Relaxed surfaces of MnSnRu2 (Fm-3m)

Miller indices refer to the conventional cell with roughly a = 6.2 Å. A slab's termination, or an adsorbate's site, needn't be the most stable one. Unless it was free, the lattice is the bulk crystal's, which may come from another functional.

A (110) slab with N added as an adsorbate (8 Mn, 1 N, 16 Ru and 8 Sn atoms), relaxed in r2SCAN with the first 16 atoms held:
33
Lattice="7.5977 0 0 -2.5363 7.1678 0 0 0 21.0046" pbc="T T F"
Sn 1.265 1.792 5.764
Sn 3.796 5.376 5.764
Mn 3.799 0 5.985
Mn -1.268 3.584 5.985
Ru 6.345 0.901 6.098
Ru 3.784 2.683 6.098
Ru 1.278 4.485 6.098
Ru -1.283 6.266 6.098
Mn 0 0 8.148
Ru 2.511 0.911 8.123
Ru 0.02 2.673 8.123
Mn 2.531 3.584 8.148
Ru 5.042 4.495 8.123
Ru 2.551 6.257 8.123
Sn 5.064 1.792 8.217
Sn -0.003 5.376 8.217
Sn 1.267 1.794 10.263
Mn 6.305 3.607 10.318
Sn 3.797 5.377 10.303
Mn 1.288 7.147 10.318
Ru 6.332 0.922 10.392
Ru 3.8 2.665 10.392
Ru 1.235 4.475 10.394
Ru -1.239 6.28 10.395
Ru 5.089 4.474 12.417
Ru 2.503 6.277 12.418
Ru 2.459 0.948 12.517
Ru 0.077 2.641 12.518
Mn 2.563 3.641 12.604
Mn 5.03 7.113 12.598
Sn 5.068 1.792 12.703
Sn -0.003 5.378 12.722
N 1.283 1.814 13.605

A (110) slab with O added as an adsorbate (8 Mn, 1 O, 16 Ru and 8 Sn atoms, net moment 0.7 μB), relaxed in r2SCAN with the first 16 atoms held:
33
Lattice="7.5977 0 0 -2.5363 7.1678 0 0 0 21.0046" pbc="T T F"
Sn 1.265 1.792 5.764
Sn 3.796 5.376 5.764
Mn 3.799 0 5.985
Mn -1.268 3.584 5.985
Ru 6.345 0.901 6.098
Ru 3.784 2.683 6.098
Ru 1.278 4.485 6.098
Ru -1.283 6.266 6.098
Mn 0 0 8.148
Ru 2.511 0.911 8.123
Ru 0.02 2.673 8.123
Mn 2.531 3.584 8.148
Ru 5.042 4.495 8.123
Ru 2.551 6.257 8.123
Sn 5.064 1.792 8.217
Sn -0.003 5.376 8.217
Sn 1.262 1.791 10.266
Mn 6.316 3.6 10.328
Sn 3.79 5.373 10.299
Mn 1.272 7.16 10.342
Ru 6.323 0.916 10.381
Ru 3.809 2.672 10.386
Ru 1.231 4.478 10.403
Ru -1.237 6.282 10.396
Ru 5.098 4.454 12.399
Ru 2.489 6.28 12.412
Ru 2.456 0.964 12.479
Ru 0.11 2.654 12.492
Mn 5.016 7.105 12.541
Mn 2.567 3.639 12.597
Sn 5.11 1.784 12.709
Sn -0.021 5.41 12.737
O 1.662 2.326 13.677

A (110) slab (8 Mn, 16 Ru and 8 Sn atoms), relaxed in r2SCAN with the first 16 atoms held:
32
Lattice="7.5977 0 0 -2.5363 7.1678 0 0 0 21.0046" pbc="T T F"
Sn 1.265 1.792 5.764
Sn 3.796 5.376 5.764
Mn 3.799 0 5.985
Mn -1.268 3.584 5.985
Ru 6.345 0.901 6.098
Ru 3.784 2.683 6.098
Ru 1.278 4.485 6.098
Ru -1.283 6.266 6.098
Mn 0 0 8.148
Ru 2.511 0.911 8.123
Ru 0.02 2.673 8.123
Mn 2.531 3.584 8.148
Ru 5.042 4.495 8.123
Ru 2.551 6.257 8.123
Sn 5.064 1.792 8.217
Sn -0.003 5.376 8.217
Sn 1.265 1.792 10.288
Sn 3.796 5.376 10.288
Mn 3.798 0 10.356
Ru 6.309 0.912 10.383
Ru 3.819 2.672 10.382
Mn -1.269 3.585 10.356
Ru 1.242 4.495 10.383
Ru -1.248 6.256 10.382
Ru 2.545 0.901 12.406
Ru -0.015 2.684 12.405
Ru 5.078 4.486 12.405
Ru 2.514 6.267 12.404
Mn -0.001 0 12.521
Mn 2.531 3.585 12.522
Sn 5.064 1.792 12.742
Sn -0.003 5.377 12.744
